Relaxed point defects in CaTi2O5 (Pmmn)

Each is one defect in a periodic cell, named by the atoms that it adds and removes. Nearby atoms may have rearranged, and its site needn't be the most stable one. Unless it was free, the lattice is the bulk crystal's, which may come from another functional.

Bi in place of one Ti atom (BiCa24O120Ti47, charge -1), relaxed in r2SCAN:
192
Lattice="-10.8216 0 -9.8044 -10.8216 0 9.8044 0 11.5994 -9.8044" pbc="T T T"
Ti -9.922 10.441 -17.648
O -11.741 10.689 -17.023
Ca -11.712 8.62 -15.411
O -9.92 10.239 -14.746
O -13.576 10.146 -14.581
O -9.92 7.277 -14.409
Ti -9.92 10.612 -13.057
Ti -13.561 10.512 -12.902
Ti -6.279 10.513 -12.91
Ti -13.547 6.951 -12.815
Ti -17.158 10.474 -12.835
Ti -9.919 7.032 -12.679
O -9.918 4.967 -12.379
O -9.919 8.92 -12.365
O -11.734 10.795 -12.301
O -8.105 10.796 -12.305
O -11.766 6.703 -12.188
O -8.072 6.703 -12.186
O -13.55 8.756 -12.169
O -6.289 8.76 -12.17
O -15.351 10.75 -12.167
O -4.488 10.75 -12.174
Ti -11.702 4.718 -11.695
Ca -11.709 8.904 -10.67
Ca -8.13 8.905 -10.671
Ca -15.31 8.729 -10.516
Ca -4.528 8.733 -10.519
O -9.921 7.463 -10.404
O -11.716 1.486 -10.054
O -11.629 4.416 -9.987
O -8.207 4.416 -9.988
O -9.92 10.225 -9.659
O -17.133 7.26 -9.616
O -13.448 7.256 -9.617
O -6.401 7.259 -9.617
O -17.109 10.126 -9.571
O -13.523 10.138 -9.597
O -6.315 10.139 -9.599
O -2.73 10.13 -9.569
Ca -13.544 2.869 -9.107
Ca -9.918 2.826 -9.022
Bi -9.919 6.694 -8.461
Ti -17.139 6.899 -7.932
Ti -13.535 6.866 -7.936
Ti -6.31 6.867 -7.936
Ti -2.706 6.902 -7.933
Ti -17.116 10.428 -7.874
Ti -13.508 10.417 -7.893
Ti -9.921 10.421 -7.944
Ti -6.333 10.419 -7.895
Ti -2.728 10.433 -7.873
O -13.572 4.837 -7.561
O -6.271 4.837 -7.56
O -17.149 4.882 -7.557
O -13.562 0.82 -7.463
O -15.369 2.838 -7.53
O -11.834 2.82 -7.5
O -8.006 2.82 -7.494
O -9.922 0.868 -7.446
O -9.919 8.644 -7.371
O -4.499 6.633 -7.251
O -9.919 4.556 -7.213
O -18.946 6.641 -7.244
O -15.344 6.634 -7.249
O -11.814 6.559 -7.153
O -20.743 8.643 -7.214
O -17.134 8.65 -7.204
O -13.525 8.643 -7.221
O -6.315 8.645 -7.222
O -2.708 8.653 -7.204
O -18.924 10.687 -7.219
O -15.304 10.67 -7.201
O -11.712 10.68 -7.216
O -8.129 10.681 -7.217
O -4.54 10.672 -7.198
O -8.025 6.56 -7.143
Ti -15.35 4.622 -6.859
Ti -4.491 4.62 -6.861
Ti -11.749 1.09 -6.776
Ti -8.095 1.089 -6.773
Ti -11.768 4.603 -6.752
Ti -8.072 4.604 -6.744
Ca -11.686 8.584 -5.682
Ca -8.151 8.587 -5.68
Ca -18.951 8.62 -5.608
Ca -15.307 8.654 -5.626
Ca -4.532 8.655 -5.626
O -18.941 4.312 -5.177
O -15.35 4.314 -5.162
O -4.49 4.312 -5.164
O -15.369 1.445 -5.111
O -11.738 1.43 -5.085
O -8.103 1.428 -5.082
O -4.472 1.444 -5.117
O -11.838 4.312 -5.059
O -8.001 4.312 -5.051
O -17.086 10.147 -4.784
O -2.74 7.249 -4.707
O -17.1 7.251 -4.704
O -13.534 7.261 -4.655
O -6.301 7.261 -4.654
O -13.492 10.113 -4.718
O -9.918 10.087 -4.718
O -6.346 10.112 -4.712
O -9.917 7.253 -4.648
Ca -17.151 2.926 -4.22
Ca -13.571 2.904 -4.214
Ca -6.269 2.901 -4.215
Ca -2.687 2.925 -4.221
Ca -9.92 2.952 -4.237
Ti -9.915 6.949 -2.956
Ti -6.306 6.948 -2.964
Ti -17.113 6.954 -3.008
Ti -13.526 6.951 -2.964
Ti -13.502 10.478 -3.039
Ti -9.919 10.472 -3.04
O -9.92 0.967 -2.666
O -17.159 0.901 -2.635
O -13.561 0.916 -2.648
O -6.279 0.917 -2.647
O -2.679 0.902 -2.638
O -18.946 2.948 -2.606
O -15.357 2.927 -2.62
O -11.745 2.934 -2.641
O -8.094 2.932 -2.64
O -4.481 2.925 -2.622
O -0.891 2.949 -2.606
O -17.133 4.94 -2.573
O -13.539 4.941 -2.572
O -9.917 4.932 -2.592
O -6.297 4.939 -2.574
O -2.703 4.937 -2.571
O -15.328 6.703 -2.276
O -11.722 6.694 -2.283
O -8.111 6.693 -2.281
O -4.507 6.7 -2.275
O -13.521 8.731 -2.29
O -9.917 8.728 -2.283
O -6.314 8.727 -2.287
O -11.708 10.743 -2.329
O -8.13 10.742 -2.324
Ti -4.482 1.146 -1.95
Ti -11.739 1.163 -1.992
Ti -8.102 1.163 -1.99
Ti -15.356 1.148 -1.949
Ti -18.949 1.164 -1.939
Ti -18.953 4.716 -1.892
Ti -15.338 4.684 -1.891
Ti -11.728 4.683 -1.911
Ti -8.107 4.681 -1.912
Ti -4.499 4.682 -1.892
Ca -11.726 8.741 -0.691
Ca -8.112 8.739 -0.689
O -11.732 1.442 -0.293
O -8.109 1.442 -0.29
O -15.343 1.454 -0.255
O -4.497 1.453 -0.256
O -18.943 1.487 -0.247
O -15.327 4.323 -0.208
O -11.721 4.316 -0.23
O -8.117 4.315 -0.229
O -4.513 4.32 -0.209
O -13.531 7.264 0.188
O -9.921 7.258 0.177
O -9.92 10.142 0.264
Ca -13.519 2.847 0.663
Ca -9.92 2.838 0.656
Ca -6.321 2.846 0.665
Ca -17.12 2.871 0.698
Ti -9.923 6.896 1.862
O -13.515 4.883 2.246
O -9.921 4.881 2.242
O -17.105 0.817 2.339
O -13.51 0.831 2.3
O -6.333 0.832 2.303
O -9.922 0.85 2.305
O -15.294 2.838 2.27
O -8.122 2.85 2.255
O -11.72 2.85 2.253
O -11.72 6.642 2.559
Ti -11.72 4.627 2.933
Ti -8.122 4.626 2.935
Ti -15.306 1.086 3.001
Ti -11.715 1.094 2.993
Ti -8.13 1.093 2.995
Ti -4.539 1.087 3.008
O -11.72 4.312 4.626
O -11.712 1.464 4.677
O -8.127 1.465 4.679
Ca -9.919 2.937 5.584
O -9.918 0.903 7.158
Ti -11.708 1.164 7.862

Cu in place of one Ti atom (Ca12CuO60Ti23, charge -3), relaxed in r2SCAN:
96
Lattice="0 0 9.8044 10.8216 0 0 0 11.5994 0" pbc="T T T"
O 4.491 7.266 0.221
O 8.12 7.268 0.216
O 0.905 10.13 0.297
O 4.526 10.128 0.297
O 8.1 10.131 0.294
Ca 4.516 2.848 0.705
Ca 8.115 2.847 0.703
Ca 0.906 2.847 0.761
Cu 0.798 7.206 1.361
Ti 4.481 6.872 1.913
Ti 8.151 6.877 1.907
Ti 0.905 10.377 2.024
Ti 4.505 10.409 2.001
Ti 8.126 10.411 1.999
O 4.537 4.853 2.216
O 8.1 4.858 2.217
O 4.533 0.822 2.349
O 8.099 0.822 2.347
O 2.801 2.825 2.278
O 6.318 2.832 2.277
O 9.832 2.827 2.276
O 0.908 4.627 2.338
O 0.905 0.884 2.392
O 2.769 6.598 2.64
O 6.318 6.637 2.605
O 9.884 6.601 2.61
O 2.723 10.715 2.643
O 9.908 10.716 2.642
O 4.513 8.642 2.659
O 8.123 8.642 2.657
O 0.904 8.683 2.666
O 6.317 10.669 2.68
Ti 6.318 4.64 2.918
Ti 2.67 4.698 2.942
Ti 9.966 4.693 2.938
Ti 2.716 1.123 3.031
Ti 6.317 1.092 3.028
Ti 9.916 1.122 3.03
Ca 2.614 8.446 4.205
Ca 10.014 8.461 4.21
Ca 6.315 8.64 4.211
O 6.317 4.332 4.622
O 2.722 4.353 4.649
O 9.911 4.355 4.645
O 2.718 1.485 4.725
O 6.316 1.476 4.711
O 9.911 1.485 4.724
O 0.901 10.158 5.017
O 4.552 10.127 5.115
O 8.082 10.127 5.111
O 4.56 7.255 5.182
O 8.072 7.254 5.175
O 0.899 7.293 5.445
Ca 0.904 3.024 5.559
Ca 4.507 2.977 5.556
Ca 8.122 2.977 5.556
Ti 0.904 10.564 6.691
Ti 4.515 10.49 6.79
Ti 8.113 10.492 6.787
Ti 4.536 6.964 6.878
Ti 8.089 6.963 6.872
O 0.903 0.976 7.144
O 4.524 0.927 7.158
O 8.105 0.927 7.155
O 6.314 2.94 7.163
O 2.731 2.967 7.157
O 9.896 2.967 7.157
O 4.537 4.936 7.221
O 8.09 4.935 7.217
Ti 0.901 7.024 7.204
O 0.902 4.927 7.326
O 2.713 10.815 7.398
O 9.914 10.812 7.401
O 2.79 6.677 7.529
O 9.833 6.677 7.523
O 4.518 8.753 7.548
O 8.104 8.753 7.54
O 0.906 8.922 7.498
O 6.314 10.768 7.493
O 6.313 6.702 7.613
Ti 2.711 1.19 7.816
Ti 6.314 1.166 7.84
Ti 9.916 1.191 7.815
Ti 2.719 4.701 7.939
Ti 6.314 4.679 7.922
Ti 9.908 4.702 7.938
Ca 2.659 8.73 9.179
Ca 6.312 8.721 9.175
Ca 9.961 8.753 9.157
O 0.895 7.192 9.292
O 2.707 1.46 9.516
O 6.316 1.462 9.538
O 9.922 1.46 9.515
O 2.759 4.29 9.608
O 6.316 4.298 9.602
O 9.869 4.292 9.607

Cu in place of one Ti atom (Ca12CuO60Ti23, charge -1, atomic moments summing to 1.8 μB), loosely relaxed in r2SCAN:
96
Lattice="0 0 9.8044 10.8216 0 0 0 11.5994 0" pbc="T T T"
O 0.902 7.349 0.173
O 4.507 7.259 0.232
O 8.119 7.259 0.232
O 4.522 10.139 0.23
O 8.106 10.139 0.23
O 0.902 10.192 0.197
Ca 0.903 2.92 0.7
Ca 4.508 2.904 0.695
Ca 8.119 2.904 0.695
Ti 4.504 6.925 1.926
Ti 8.122 6.925 1.926
Ti 0.903 10.443 1.901
Ti 4.513 10.472 1.919
Ti 8.115 10.472 1.919
Cu 0.901 6.871 1.979
O 0.903 0.891 2.318
O 4.515 0.892 2.294
O 8.114 0.891 2.294
O 2.71 2.907 2.278
O 6.314 2.899 2.276
O 9.918 2.907 2.278
O 0.902 4.906 2.291
O 4.518 4.902 2.284
O 8.109 4.902 2.285
O 6.313 6.669 2.628
O 0.903 8.72 2.581
O 4.533 8.708 2.618
O 8.093 8.708 2.618
O 2.716 10.735 2.583
O 6.314 10.737 2.614
O 9.912 10.734 2.583
O 2.757 6.673 2.654
O 9.866 6.673 2.655
Ti 2.704 1.142 2.976
Ti 6.314 1.136 2.983
Ti 9.924 1.142 2.976
Ti 2.702 4.696 2.986
Ti 6.314 4.67 2.982
Ti 9.925 4.696 2.987
Ca 2.682 8.651 4.163
Ca 6.313 8.701 4.219
Ca 9.945 8.652 4.163
O 2.711 1.47 4.669
O 6.314 1.469 4.675
O 9.917 1.47 4.669
O 2.71 4.34 4.676
O 6.314 4.33 4.673
O 9.918 4.34 4.676
O 0.902 7.262 5.144
O 4.52 7.265 5.142
O 8.105 7.265 5.143
O 0.903 10.12 5.128
O 4.507 10.123 5.139
O 8.12 10.123 5.139
Ca 0.903 2.901 5.575
Ca 4.507 2.9 5.579
Ca 8.12 2.9 5.579
Ti 0.903 6.931 6.828
Ti 4.51 6.934 6.829
Ti 8.117 6.934 6.83
Ti 0.904 10.456 6.816
Ti 4.505 10.455 6.826
Ti 8.124 10.455 6.826
O 0.903 0.877 7.196
O 4.51 0.874 7.206
O 8.118 0.874 7.206
O 2.708 2.894 7.173
O 6.314 2.894 7.177
O 9.92 2.894 7.173
O 0.903 4.911 7.203
O 4.513 4.915 7.2
O 8.115 4.915 7.2
O 2.707 6.666 7.498
O 6.314 6.672 7.515
O 9.92 6.666 7.498
O 0.903 8.694 7.521
O 4.509 8.694 7.537
O 8.119 8.694 7.537
O 2.704 10.723 7.497
O 6.314 10.717 7.501
O 9.925 10.723 7.497
Ti 2.704 1.128 7.884
Ti 6.314 1.126 7.884
Ti 9.924 1.128 7.885
Ti 2.709 4.661 7.88
Ti 6.314 4.661 7.882
Ti 9.92 4.661 7.88
Ca 6.314 8.691 9.135
Ca 2.671 8.675 9.178
Ca 9.956 8.675 9.178
O 2.704 1.469 9.571
O 6.314 1.464 9.571
O 9.923 1.469 9.571
O 2.715 4.321 9.564
O 6.314 4.326 9.569
O 9.913 4.321 9.564

Cu in place of one Ti atom (Ca12CuO60Ti23, charge +1), loosely relaxed in r2SCAN:
96
Lattice="0 0 9.8044 10.8216 0 0 0 11.5994 0" pbc="T T T"
O 4.52 7.267 0.192
O 8.119 7.266 0.195
O 4.503 10.142 0.222
O 8.131 10.141 0.222
O 0.908 8.009 0.343
O 0.903 9.528 0.444
Ca 0.905 2.878 0.613
Ca 4.506 2.884 0.67
Ca 8.128 2.887 0.669
Ti 4.503 6.935 1.878
Ti 8.132 6.935 1.882
Ti 4.516 10.46 1.914
Ti 8.121 10.46 1.914
Ti 0.907 10.311 2.157
O 0.907 0.78 2.288
O 4.496 0.878 2.293
O 8.14 0.875 2.294
O 2.64 2.904 2.266
O 6.32 2.897 2.261
O 9.992 2.905 2.269
O 4.506 4.919 2.284
O 8.13 4.922 2.285
O 0.904 5.006 2.314
Cu 0.905 6.853 2.377
O 6.317 6.671 2.537
O 2.709 6.683 2.633
O 9.924 6.689 2.649
O 4.522 8.687 2.601
O 8.109 8.688 2.602
O 2.712 10.683 2.644
O 6.317 10.724 2.567
O 9.925 10.682 2.644
O 0.908 8.65 2.851
Ti 2.693 1.127 2.973
Ti 6.318 1.133 2.965
Ti 9.942 1.126 2.973
Ti 2.732 4.664 2.98
Ti 6.318 4.666 2.962
Ti 9.902 4.665 2.985
Ca 6.317 8.675 4.201
Ca 9.856 8.646 4.281
Ca 2.779 8.651 4.283
O 6.316 4.335 4.648
O 2.698 1.467 4.656
O 6.316 1.462 4.651
O 9.937 1.463 4.658
O 2.731 4.33 4.666
O 9.901 4.326 4.67
O 0.906 10.174 5.045
O 0.912 7.224 5.136
O 4.536 7.232 5.117
O 8.095 7.23 5.115
O 4.537 10.136 5.091
O 8.096 10.135 5.092
Ca 0.906 2.904 5.571
Ca 4.519 2.899 5.574
Ca 8.113 2.896 5.575
Ti 0.907 10.479 6.74
Ti 0.909 6.937 6.823
Ti 4.53 6.912 6.81
Ti 8.104 6.911 6.807
Ti 4.53 10.481 6.777
Ti 8.105 10.48 6.777
O 0.906 0.867 7.175
O 4.516 0.882 7.179
O 8.119 0.882 7.179
O 2.702 2.898 7.17
O 6.316 2.897 7.171
O 9.932 2.897 7.171
O 0.908 4.932 7.212
O 4.515 4.913 7.194
O 8.12 4.912 7.195
O 2.718 6.691 7.515
O 6.317 6.661 7.508
O 9.917 6.691 7.507
O 0.906 8.729 7.463
O 4.559 8.703 7.464
O 8.074 8.702 7.463
O 2.713 10.714 7.456
O 6.318 10.733 7.488
O 9.922 10.713 7.458
Ti 2.712 1.129 7.855
Ti 6.318 1.135 7.878
Ti 9.923 1.128 7.855
Ti 2.716 4.662 7.875
Ti 6.319 4.655 7.889
Ti 9.922 4.662 7.872
Ca 2.826 8.707 9.014
Ca 9.808 8.704 9.013
Ca 6.318 8.717 9.099
O 2.69 1.429 9.552
O 9.943 1.43 9.553
O 6.317 1.459 9.568
O 2.705 4.328 9.563
O 6.318 4.32 9.576
O 9.93 4.329 9.56

Cu in place of one Ti atom (Ca12CuO60Ti23, charge +3), loosely relaxed in r2SCAN:
96
Lattice="0 0 9.8044 10.8216 0 0 0 11.5994 0" pbc="T T T"
O 4.459 7.261 0.172
O 8.167 7.261 0.172
O 4.475 10.137 0.226
O 8.15 10.137 0.226
O 0.902 9.945 0.313
Ca 0.901 2.916 0.616
Ca 4.505 2.892 0.661
Ca 8.12 2.892 0.661
O 0.902 8.525 0.755
Ti 4.492 6.908 1.852
Ti 8.133 6.908 1.852
Ti 4.508 10.437 1.916
Ti 8.117 10.437 1.916
Ti 0.902 10.685 2.117
O 0.9 8.549 2.227
O 4.493 0.838 2.338
O 8.132 0.838 2.339
O 0.901 0.897 2.3
O 2.671 2.895 2.303
O 6.312 2.872 2.292
O 9.953 2.895 2.304
O 4.509 4.91 2.289
O 8.115 4.91 2.289
O 0.901 4.896 2.498
Cu 0.901 6.696 2.523
O 6.312 6.684 2.481
O 6.312 10.682 2.525
O 4.464 8.668 2.58
O 8.161 8.668 2.58
O 2.695 6.633 2.685
O 9.929 6.633 2.687
O 2.647 10.682 2.704
O 9.978 10.682 2.704
Ti 6.312 1.121 2.997
Ti 2.763 1.167 3.036
Ti 9.862 1.167 3.036
Ti 6.312 4.651 2.976
Ti 2.78 4.632 3.066
Ti 9.844 4.632 3.066
Ca 6.312 8.651 4.177
Ca 2.829 8.649 4.286
Ca 9.795 8.649 4.287
O 6.312 1.44 4.681
O 2.724 1.463 4.714
O 9.901 1.463 4.714
O 2.792 4.308 4.745
O 6.313 4.329 4.661
O 9.833 4.308 4.746
O 0.902 7.284 5.02
O 0.902 10.065 4.991
O 4.544 10.144 5.049
O 8.081 10.144 5.049
O 4.545 7.214 5.093
O 8.079 7.214 5.093
Ca 0.901 2.904 5.62
Ca 4.54 2.891 5.65
Ca 8.085 2.891 5.65
Ti 0.901 6.924 6.727
Ti 0.902 10.438 6.698
Ti 4.535 10.491 6.738
Ti 8.091 10.491 6.738
Ti 4.531 6.898 6.788
Ti 8.094 6.898 6.788
O 0.902 0.813 7.15
O 0.902 4.948 7.148
O 4.503 0.872 7.218
O 8.121 0.872 7.218
O 2.674 2.883 7.226
O 6.313 2.893 7.237
O 9.95 2.883 7.226
O 4.507 4.913 7.238
O 8.118 4.913 7.238
O 4.564 8.705 7.426
O 8.061 8.704 7.426
O 2.7 10.675 7.415
O 9.925 10.676 7.415
O 2.695 6.704 7.459
O 6.313 6.661 7.512
O 9.93 6.704 7.459
O 0.902 8.683 7.52
O 6.313 10.73 7.472
Ti 2.692 1.106 7.876
Ti 6.312 1.121 7.924
Ti 9.932 1.106 7.875
Ti 2.697 4.666 7.876
Ti 6.313 4.662 7.937
Ti 9.928 4.666 7.876
Ca 2.872 8.743 8.939
Ca 9.754 8.743 8.939
Ca 6.313 8.709 9.067
O 2.647 1.389 9.581
O 6.313 1.439 9.614
O 9.977 1.389 9.58
O 6.313 4.337 9.625
O 2.662 4.361 9.573
O 9.963 4.361 9.573

Cu in place of one Ti atom (Ca12CuO60Ti23, charge -2, atomic moments summing to 0.9 μB), loosely relaxed in r2SCAN:
96
Lattice="0 0 9.8044 10.8216 0 0 0 11.5994 0" pbc="T T T"
O 4.482 7.254 0.221
O 8.138 7.258 0.241
O 8.104 10.13 0.247
O 0.9 10.16 0.232
O 4.533 10.13 0.252
Ca 4.512 2.883 0.71
Ca 8.12 2.877 0.702
Ca 0.909 2.895 0.761
Cu 0.511 7.157 1.54
Ti 4.486 6.882 1.92
Ti 8.133 6.9 1.935
Ti 0.901 10.437 1.939
Ti 4.511 10.435 1.948
Ti 8.118 10.445 1.942
O 4.538 4.867 2.238
O 4.528 0.846 2.325
O 8.102 0.849 2.313
O 2.779 2.86 2.287
O 6.326 2.861 2.28
O 9.843 2.857 2.29
O 8.114 4.889 2.26
O 0.901 0.892 2.355
O 0.895 4.698 2.362
O 6.32 6.656 2.62
O 0.87 8.711 2.597
O 4.533 8.676 2.628
O 8.116 8.681 2.638
O 2.713 10.715 2.594
O 6.319 10.697 2.642
O 9.907 10.728 2.602
O 2.801 6.628 2.694
O 9.876 6.637 2.711
Ti 2.717 1.14 3.002
Ti 6.316 1.11 3.006
Ti 9.911 1.129 3.007
Ti 2.669 4.728 2.977
Ti 6.319 4.652 2.952
Ti 9.96 4.68 2.993
Ca 2.65 8.535 4.129
Ca 9.959 8.607 4.192
Ca 6.311 8.676 4.209
O 2.718 1.474 4.7
O 6.318 1.466 4.696
O 9.909 1.463 4.703
O 6.314 4.329 4.651
O 9.916 4.325 4.689
O 2.717 4.352 4.675
O 0.898 10.144 5.052
O 4.528 10.126 5.119
O 8.12 10.128 5.124
O 0.891 7.255 5.239
O 4.557 7.266 5.161
O 8.09 7.266 5.163
Ca 4.504 2.945 5.565
Ca 8.124 2.93 5.574
Ca 0.911 2.958 5.564
Ti 0.914 10.513 6.733
Ti 4.531 6.953 6.848
Ti 4.511 10.475 6.799
Ti 8.123 10.48 6.806
Ti 0.908 6.977 6.937
Ti 8.108 6.952 6.851
O 0.906 0.925 7.166
O 4.518 0.903 7.184
O 8.121 0.9 7.188
O 2.717 2.934 7.171
O 6.32 2.921 7.173
O 9.914 2.931 7.18
O 4.527 4.934 7.223
O 8.115 4.936 7.217
O 0.905 4.938 7.259
O 2.708 10.771 7.433
O 2.741 6.688 7.49
O 9.897 6.695 7.516
O 4.52 8.726 7.536
O 8.11 8.727 7.535
O 0.916 8.795 7.459
O 6.318 10.746 7.482
O 9.931 10.758 7.451
O 6.321 6.692 7.565
Ti 6.315 1.147 7.862
Ti 2.71 1.161 7.855
Ti 9.93 1.158 7.86
Ti 2.714 4.686 7.91
Ti 6.321 4.673 7.905
Ti 9.923 4.685 7.911
Ca 9.967 8.73 9.099
Ca 2.672 8.661 9.155
Ca 6.308 8.698 9.158
O 2.706 1.46 9.548
O 6.315 1.462 9.553
O 9.928 1.462 9.553
O 2.734 4.303 9.583
O 6.326 4.318 9.587
O 9.901 4.315 9.589
O 0.929 7.262 9.62

Cu in place of one Ti atom (Ca12CuO60Ti23, atomic moments summing to 2.7 μB), loosely relaxed in r2SCAN:
96
Lattice="0 0 9.8044 10.8216 0 0 0 11.5994 0" pbc="T T T"
O 4.5 7.269 0.22
O 8.127 7.269 0.22
O 4.522 10.144 0.221
O 8.105 10.144 0.221
O 0.903 9.964 0.255
O 0.903 7.485 0.369
Ca 0.902 2.908 0.677
Ca 4.506 2.903 0.685
Ca 8.12 2.903 0.685
Ti 4.508 6.931 1.913
Ti 8.12 6.931 1.913
Ti 0.903 10.41 1.949
Ti 4.515 10.471 1.913
Ti 8.113 10.472 1.913
Cu 0.904 6.899 2.138
O 0.903 0.847 2.292
O 4.507 0.888 2.291
O 8.12 0.888 2.292
O 2.686 2.904 2.273
O 6.313 2.901 2.269
O 9.941 2.904 2.273
O 0.903 4.932 2.31
O 4.513 4.91 2.286
O 8.115 4.91 2.287
O 2.749 6.685 2.646
O 6.314 6.671 2.602
O 9.879 6.685 2.646
O 4.535 8.707 2.609
O 8.092 8.707 2.609
O 2.712 10.717 2.59
O 6.314 10.738 2.596
O 9.916 10.717 2.59
O 0.903 8.722 2.712
Ti 2.7 1.133 2.969
Ti 6.313 1.139 2.975
Ti 9.927 1.134 2.969
Ti 2.712 4.681 2.984
Ti 6.314 4.669 2.979
Ti 9.916 4.681 2.985
Ca 2.726 8.672 4.214
Ca 6.314 8.698 4.213
Ca 9.902 8.671 4.214
O 2.703 1.464 4.659
O 6.313 1.467 4.665
O 9.924 1.464 4.66
O 2.714 4.333 4.673
O 6.314 4.331 4.668
O 9.913 4.334 4.673
O 0.903 7.258 5.135
O 4.518 7.258 5.134
O 8.108 7.258 5.133
O 0.903 10.12 5.138
O 4.515 10.134 5.121
O 8.112 10.134 5.121
Ca 0.903 2.897 5.565
Ca 4.51 2.895 5.573
Ca 8.117 2.895 5.573
Ti 0.903 6.928 6.816
Ti 4.514 6.926 6.82
Ti 8.114 6.926 6.82
Ti 0.903 10.448 6.823
Ti 4.515 10.471 6.807
Ti 8.113 10.471 6.807
O 0.903 0.861 7.198
O 4.508 0.877 7.197
O 8.119 0.877 7.197
O 2.701 2.892 7.172
O 6.313 2.895 7.172
O 9.926 2.892 7.172
O 0.903 4.922 7.2
O 4.51 4.915 7.193
O 8.118 4.915 7.193
O 2.706 6.677 7.516
O 6.314 6.669 7.503
O 9.921 6.677 7.515
O 0.903 8.682 7.546
O 4.528 8.7 7.509
O 8.1 8.7 7.509
O 2.71 10.711 7.502
O 6.314 10.725 7.493
O 9.917 10.712 7.502
Ti 2.704 1.127 7.878
Ti 6.313 1.132 7.881
Ti 9.923 1.127 7.878
Ti 2.71 4.658 7.871
Ti 6.314 4.66 7.878
Ti 9.919 4.658 7.871
Ca 2.767 8.724 9.104
Ca 6.313 8.699 9.121
Ca 9.859 8.724 9.103
O 2.698 1.459 9.567
O 6.313 1.467 9.568
O 9.929 1.459 9.567
O 2.698 4.338 9.561
O 6.314 4.329 9.565
O 9.93 4.338 9.561

Cu in place of one Ti atom (Ca12CuO60Ti23, charge +2, atomic moments summing to 0.9 μB), loosely relaxed in r2SCAN:
96
Lattice="0 0 9.8044 10.8216 0 0 0 11.5994 0" pbc="T T T"
O 4.476 7.265 0.169
O 8.156 7.265 0.168
O 4.52 10.139 0.234
O 8.116 10.138 0.233
O 0.907 10.013 0.311
O 0.903 8.597 0.494
Ca 0.906 2.866 0.596
Ca 4.507 2.862 0.664
Ca 8.126 2.862 0.663
Ti 8.141 6.907 1.849
Ti 4.492 6.907 1.85
Ti 4.527 10.432 1.93
Ti 8.112 10.432 1.929
Ti 0.908 10.41 2.198
O 0.906 0.754 2.341
O 4.501 0.843 2.314
O 8.135 0.843 2.312
O 2.64 2.864 2.266
O 6.317 2.867 2.269
O 9.992 2.865 2.266
O 4.505 4.894 2.267
O 8.127 4.894 2.265
O 0.905 4.951 2.375
O 6.317 6.656 2.48
Cu 0.906 6.76 2.54
O 4.508 8.652 2.587
O 8.127 8.652 2.585
O 6.319 10.688 2.576
O 2.707 6.639 2.673
O 9.926 6.638 2.674
O 0.905 8.583 2.708
O 2.705 10.656 2.678
O 9.931 10.656 2.678
Ti 6.317 4.645 2.948
Ti 2.726 1.117 3.002
Ti 6.319 1.117 2.989
Ti 9.909 1.117 3.003
Ti 2.752 4.616 2.995
Ti 9.88 4.617 2.995
Ca 6.318 8.63 4.186
Ca 2.806 8.627 4.271
Ca 9.829 8.626 4.272
O 6.317 4.331 4.636
O 2.718 1.452 4.68
O 6.318 1.45 4.672
O 9.914 1.453 4.681
O 2.752 4.299 4.68
O 9.878 4.299 4.68
O 0.908 10.106 5.018
O 4.546 10.132 5.043
O 8.088 10.132 5.041
O 4.541 7.211 5.117
O 8.092 7.21 5.116
O 0.908 7.258 5.115
Ca 0.906 2.905 5.581
Ca 4.529 2.903 5.597
Ca 8.106 2.903 5.598
Ti 0.909 10.459 6.718
Ti 4.539 10.495 6.725
Ti 8.097 10.495 6.723
Ti 0.908 6.939 6.81
Ti 4.532 6.909 6.812
Ti 8.104 6.908 6.81
O 0.907 0.838 7.154
O 4.514 0.887 7.173
O 8.122 0.886 7.172
O 2.687 2.898 7.189
O 6.319 2.905 7.188
O 9.948 2.898 7.19
O 4.511 4.915 7.219
O 8.126 4.915 7.219
O 0.907 4.95 7.192
O 4.575 8.719 7.433
O 8.06 8.718 7.43
O 2.717 10.695 7.417
O 6.318 10.743 7.448
O 9.919 10.694 7.414
O 2.711 6.709 7.516
O 6.318 6.664 7.52
O 9.925 6.709 7.514
O 0.908 8.718 7.539
Ti 2.71 1.122 7.846
Ti 9.926 1.12 7.845
Ti 6.319 1.135 7.879
Ti 2.708 4.667 7.886
Ti 6.319 4.66 7.914
Ti 9.929 4.667 7.886
Ca 2.887 8.778 8.971
Ca 9.747 8.778 8.967
Ca 6.318 8.719 9.081
O 2.687 1.407 9.546
O 9.947 1.407 9.546
O 6.317 1.444 9.57
O 2.685 4.337 9.576
O 6.318 4.32 9.599
O 9.948 4.337 9.575
